Relaxed crystal structures

CoAgAs (I4/mmm), relaxed in r2SCAN+rVV10:
{"group": "I4/mmm", "cell": {"a": 3.731, "c": 14.019}, "sites": [["Co", "4d", 0, 0.5, 0.25], ["Ag", "4e", 0, 0, 0.0961], ["As", "4e", 0, 0, 0.3517]]}

CoAgAs (Pnma), relaxed in r2SCAN+rVV10:
{"group": "Pnma", "cell": {"a": 6.836, "b": 3.893, "c": 6.673}, "sites": [["Ag", "4c", -0.0073, 0.25, 0.6582], ["Co", "4c", 0.1331, 0.25, 0.0524], ["As", "4c", 0.7961, 0.25, 0.1323]]}

CoAgAs (P21/c), relaxed in r2SCAN+rVV10:
{"group": "P2_1/c", "cell": {"a": 35.018, "b": 5.811, "c": 5.165, "beta": 88.5}, "sites": [["Co", "4e", 0.0248, 0.204, -0.0045], ["As", "4e", 0.0247, 0.5868, 0.1974], ["Co", "4e", 0.0741, 0.7964, -0.0127], ["As", "4e", 0.0742, 0.4134, 0.7853], ["Co", "4e", 0.1235, 0.2043, -0.0213], ["As", "4e", 0.1235, 0.586, 0.1799], ["Co", "4e", 0.1723, 0.7954, -0.0299], ["As", "4e", 0.1733, 0.4116, 0.767], ["Co", "4e", 0.2232, 0.2051, -0.0332], ["As", "4e", 0.2215, 0.5786, 0.1613], ["Co", "4e", 0.2647, 0.7955, -0.053], ["As", "4e", 0.2732, 0.4329, 0.7583], ["Ag", "4e", 0.3343, 0.1271, 0.9461], ["Ag", "4e", 0.3358, 0.6307, 0.9783], ["Ag", "4e", 0.4005, 0.1245, 0.2765], ["Ag", "4e", 0.4015, 0.6235, 0.2799], ["Ag", "4e", 0.4669, 0.1258, 0.5912], ["Ag", "4e", 0.4671, 0.6248, 0.5947]]}

CoAgAs (P21/m), relaxed in r2SCAN+rVV10:
{"group": "P2_1/m", "cell": {"a": 5.128, "b": 3.395, "c": 61.37, "beta": 87.43}, "sites": [["As", "2e", 0.2921, 0.75, 0.0081], ["Co", "2e", -0.0112, 0.25, 0.0199], ["Co", "2e", 0.4842, 0.25, 0.0284], ["As", "2e", 0.7748, 0.75, 0.0402], ["As", "2e", 0.1733, 0.25, 0.0563], ["Co", "2e", 0.4641, 0.75, 0.0681], ["Co", "2e", -0.0404, 0.75, 0.0767], ["As", "2e", 0.6563, 0.25, 0.0884], ["As", "2e", 0.241, 0.75, 0.1046], ["Co", "2e", -0.0626, 0.25, 0.1164], ["Co", "2e", 0.4324, 0.25, 0.125], ["As", "2e", 0.7236, 0.75, 0.1366], ["As", "2e", 0.1207, 0.25, 0.1528], ["Co", "2e", 0.4123, 0.75, 0.1645], ["Co", "2e", -0.0914, 0.75, 0.1732], ["As", "2e", 0.6029, 0.25, 0.1847], ["As", "2e", 0.1908, 0.75, 0.2011], ["Co", "2e", -0.1139, 0.25, 0.2121], ["Co", "2e", 0.3797, 0.25, 0.2213], ["As", "2e", 0.6789, 0.75, 0.2325], ["As", "2e", 0.0746, 0.25, 0.2501], ["Co", "2e", 0.3645, 0.75, 0.2589], ["Co", "2e", -0.1515, 0.75, 0.2673], ["As", "2e", 0.5303, 0.25, 0.28], ["Ag", "2e", 0.2666, 0.75, 0.3077], ["Ag", "2e", 0.8333, 0.25, 0.3107], ["Ag", "2e", 0.6585, 0.75, 0.3441], ["Ag", "2e", 0.1797, 0.25, 0.3441], ["Ag", "2e", 0.0201, 0.75, 0.3785], ["Ag", "2e", 0.5208, 0.25, 0.379], ["Ag", "2e", 0.3707, 0.75, 0.4135], ["Ag", "2e", 0.8733, 0.25, 0.4133], ["Ag", "2e", 0.7235, 0.75, 0.4479], ["Ag", "2e", 0.2228, 0.25, 0.4481], ["Ag", "2e", 0.0741, 0.75, 0.4827], ["Ag", "2e", 0.5745, 0.25, 0.4827]]}

CoAgAs (Pm), relaxed in r2SCAN+rVV10:
{"group": "Pm", "cell": {"a": 5.84, "b": 3.424, "c": 56.945, "beta": 91.05}, "sites": [["Co", "1a", 0.2044, 0, 0.001], ["Co", "1b", 0.7809, 0.5, -0.0026], ["As", "1a", 0.579, 0, 0.0139], ["As", "1b", 0.0839, 0.5, 0.0233], ["Co", "1a", 0.3046, 0, 0.0445], ["Co", "1b", 0.7142, 0.5, 0.0432], ["As", "1a", 0.9264, 0, 0.0612], ["As", "1b", 0.4259, 0.5, 0.07], ["Co", "1a", 0.2171, 0, 0.089], ["Co", "1b", 0.8103, 0.5, 0.0887], ["As", "1a", 0.6031, 0, 0.1073], ["As", "1b", 0.1044, 0.5, 0.1161], ["Co", "1a", 0.3198, 0, 0.1345], ["Co", "1b", 0.7268, 0.5, 0.1346], ["As", "1a", 0.941, 0, 0.1531], ["As", "1b", 0.4425, 0.5, 0.1618], ["Co", "1a", 0.2348, 0, 0.1803], ["Co", "1b", 0.8266, 0.5, 0.1805], ["As", "1a", 0.6193, 0, 0.1989], ["As", "1b", 0.1208, 0.5, 0.2077], ["Co", "1a", 0.3347, 0, 0.2261], ["Co", "1b", 0.7431, 0.5, 0.2263], ["As", "1a", 0.957, 0, 0.2447], ["As", "1b", 0.4585, 0.5, 0.2535], ["Co", "1a", 0.2512, 0, 0.2719], ["Co", "1b", 0.8428, 0.5, 0.2721], ["As", "1a", 0.6354, 0, 0.2905], ["As", "1b", 0.137, 0.5, 0.2993], ["Co", "1a", 0.351, 0, 0.3177], ["Co", "1b", 0.7593, 0.5, 0.3179], ["As", "1a", 0.9732, 0, 0.3364], ["As", "1b", 0.4748, 0.5, 0.3451], ["Co", "1a", 0.2674, 0, 0.3635], ["Co", "1b", 0.8592, 0.5, 0.3637], ["As", "1a", 0.6517, 0, 0.3822], ["As", "1b", 0.1533, 0.5, 0.3909], ["Co", "1a", 0.3672, 0, 0.4093], ["Co", "1b", 0.7756, 0.5, 0.4095], ["As", "1a", 0.9894, 0, 0.428], ["As", "1b", 0.4913, 0.5, 0.4367], ["Co", "1a", 0.2837, 0, 0.4551], ["Co", "1b", 0.8764, 0.5, 0.4553], ["As", "1a", 0.6674, 0, 0.4739], ["As", "1b", 0.1702, 0.5, 0.4825], ["Co", "1a", 0.3822, 0, 0.5011], ["Co", "1b", 0.7878, 0.5, 0.5009], ["As", "1a", 1.0064, 0, 0.5192], ["As", "1b", 0.5095, 0.5, 0.5292], ["Co", "1a", 0.2987, 0, 0.5473], ["Co", "1b", 0.8916, 0.5, 0.5462], ["As", "1a", 0.6901, 0, 0.5658], ["As", "1b", 0.1766, 0.5, 0.574], ["Ag", "1a", 0.4172, 0, 0.6054], ["Ag", "1a", 0.9104, 0, 0.6081], ["Ag", "1b", 0.1731, 0.5, 0.6369], ["Ag", "1b", 0.6615, 0.5, 0.6372], ["Ag", "1a", 0.4218, 0, 0.6671], ["Ag", "1a", 0.9236, 0, 0.6662], ["Ag", "1b", 0.176, 0.5, 0.6967], ["Ag", "1b", 0.6797, 0.5, 0.6965], ["Ag", "1a", 0.4334, 0, 0.7263], ["Ag", "1a", 0.9327, 0, 0.7266], ["Ag", "1b", 0.1888, 0.5, 0.7563], ["Ag", "1b", 0.6877, 0.5, 0.7563], ["Ag", "1a", 0.4432, 0, 0.7861], ["Ag", "1a", 0.9436, 0, 0.7861], ["Ag", "1b", 0.1985, 0.5, 0.8159], ["Ag", "1b", 0.6987, 0.5, 0.8158], ["Ag", "1a", 0.4546, 0, 0.8457], ["Ag", "1a", 0.9529, 0, 0.8457], ["Ag", "1b", 0.2083, 0.5, 0.8753], ["Ag", "1b", 0.7096, 0.5, 0.8758], ["Ag", "1a", 0.4608, 0, 0.9053], ["Ag", "1a", 0.9675, 0, 0.9057], ["Ag", "1b", 0.2232, 0.5, 0.9361], ["Ag", "1b", 0.716, 0.5, 0.9344], ["Ag", "1a", 0.4847, 0, 0.9657], ["Ag", "1a", 0.9654, 0, 0.964]]}

CoAgAs (P21/m), relaxed in r2SCAN+rVV10:
{"group": "P2_1/m", "cell": {"a": 5.842, "b": 3.412, "c": 57.151, "beta": 90.74}, "sites": [["Co", "2e", 0.2041, 0.25, -0.0001], ["As", "2e", 0.5871, 0.25, 0.0185], ["As", "2e", 0.0882, 0.75, 0.0272], ["Co", "2e", 0.3018, 0.25, 0.0456], ["Co", "2e", 0.7098, 0.75, 0.0458], ["As", "2e", 0.9234, 0.25, 0.0642], ["As", "2e", 0.4244, 0.75, 0.0729], ["Co", "2e", 0.2156, 0.25, 0.0913], ["Co", "2e", 0.8078, 0.75, 0.0915], ["As", "2e", 0.5988, 0.25, 0.1099], ["As", "2e", 0.0997, 0.75, 0.1187], ["Co", "2e", 0.3136, 0.25, 0.137], ["Co", "2e", 0.7208, 0.75, 0.1371], ["As", "2e", 0.935, 0.25, 0.1556], ["As", "2e", 0.4364, 0.75, 0.1643], ["Co", "2e", 0.2274, 0.25, 0.1828], ["Co", "2e", 0.8215, 0.75, 0.1828], ["As", "2e", 0.6097, 0.25, 0.2015], ["As", "2e", 0.1124, 0.75, 0.2103], ["Co", "2e", 0.3242, 0.25, 0.2284], ["Co", "2e", 0.727, 0.75, 0.2276], ["As", "2e", 0.9438, 0.25, 0.2466], ["As", "2e", 0.4643, 0.75, 0.2588], ["Co", "2e", 0.2279, 0.25, 0.2732], ["Co", "2e", 0.8544, 0.75, 0.2711], ["As", "2e", 0.1124, 0.75, 0.3012], ["Ag", "2e", 0.6239, 0.25, 0.2968], ["Ag", "2e", 0.345, 0.25, 0.3347], ["Ag", "2e", 0.8568, 0.25, 0.3373], ["Ag", "2e", 0.1098, 0.75, 0.3669], ["Ag", "2e", 0.5994, 0.75, 0.3651], ["Ag", "2e", 0.3624, 0.25, 0.396], ["Ag", "2e", 0.8565, 0.25, 0.3953], ["Ag", "2e", 0.1128, 0.75, 0.4254], ["Ag", "2e", 0.6152, 0.75, 0.4256], ["Ag", "2e", 0.3678, 0.25, 0.4553], ["Ag", "2e", 0.869, 0.25, 0.4554], ["Ag", "2e", 0.1232, 0.75, 0.4852], ["Ag", "2e", 0.6223, 0.75, 0.485]]}

CoAgAs (P-62m), relaxed in r2SCAN+rVV10:
{"group": "P-62m", "cell": {"a": 6.228, "c": 3.937}, "sites": [["Co", "3f", 0.2461, 0, 0], ["Ag", "3g", 0.5745, 0, 0.5], ["As", "2c", "1/3", "2/3", 0], ["As", "1b", 0, 0, 0.5]]}

CoAgAs (P4/nmm), relaxed in r2SCAN+rVV10:
{"group": "P4/nmm", "origin": 2, "cell": {"a": 3.893, "c": 5.98}, "sites": [["Co", "2a", 0.75, 0.25, 0], ["As", "2c", 0.25, 0.25, 0.217], ["Ag", "2c", 0.25, 0.25, 0.6549]]}
